Relaxed crystal structures

Cs2PtAs2 (Cmcm), relaxed in r2SCAN+rVV10:
{"group": "Cmcm", "cell": {"a": 6.917, "b": 14.92, "c": 6.423}, "sites": [["Cs", "4c", 0, 0.2065, 0.25], ["Cs", "4c", 0, 0.5883, 0.25], ["Pt", "4a", 0, 0, 0], ["As", "8g", 0.1746, 0.8998, 0.25]]}

Na2PdAs2 (Cmcm), relaxed in r2SCAN+rVV10:
{"group": "Cmcm", "cell": {"a": 5.955, "b": 13.294, "c": 5.632}, "sites": [["Na", "4c", 0, 0.1984, 0.25], ["Na", "4c", 0, 0.5741, 0.25], ["Pd", "4a", 0, 0, 0], ["As", "8g", 0.2032, 0.8737, 0.25]]}

K3PtAs (Cmcm), relaxed in r2SCAN+rVV10:
{"group": "Cmcm", "cell": {"a": 11.643, "b": 8.069, "c": 6.797}, "sites": [["K", "8g", 0.221, -0.0763, 0.25], ["K", "4c", 0, 0.6494, 0.25], ["Pt", "4a", 0, 0, 0], ["As", "4c", 0, 0.2228, 0.25]]}

Ba3As2 (Cmcm), relaxed in r2SCAN+rVV10:
{"group": "Cmcm", "cell": {"a": 7.588, "b": 14.33, "c": 7.274}, "sites": [["Ba", "4c", 0, 0.171, 0.25], ["Ba", "8g", 0.2562, 0.8948, 0.25], ["As", "4a", 0, 0, 0], ["As", "4c", 0, 0.7031, 0.25]]}
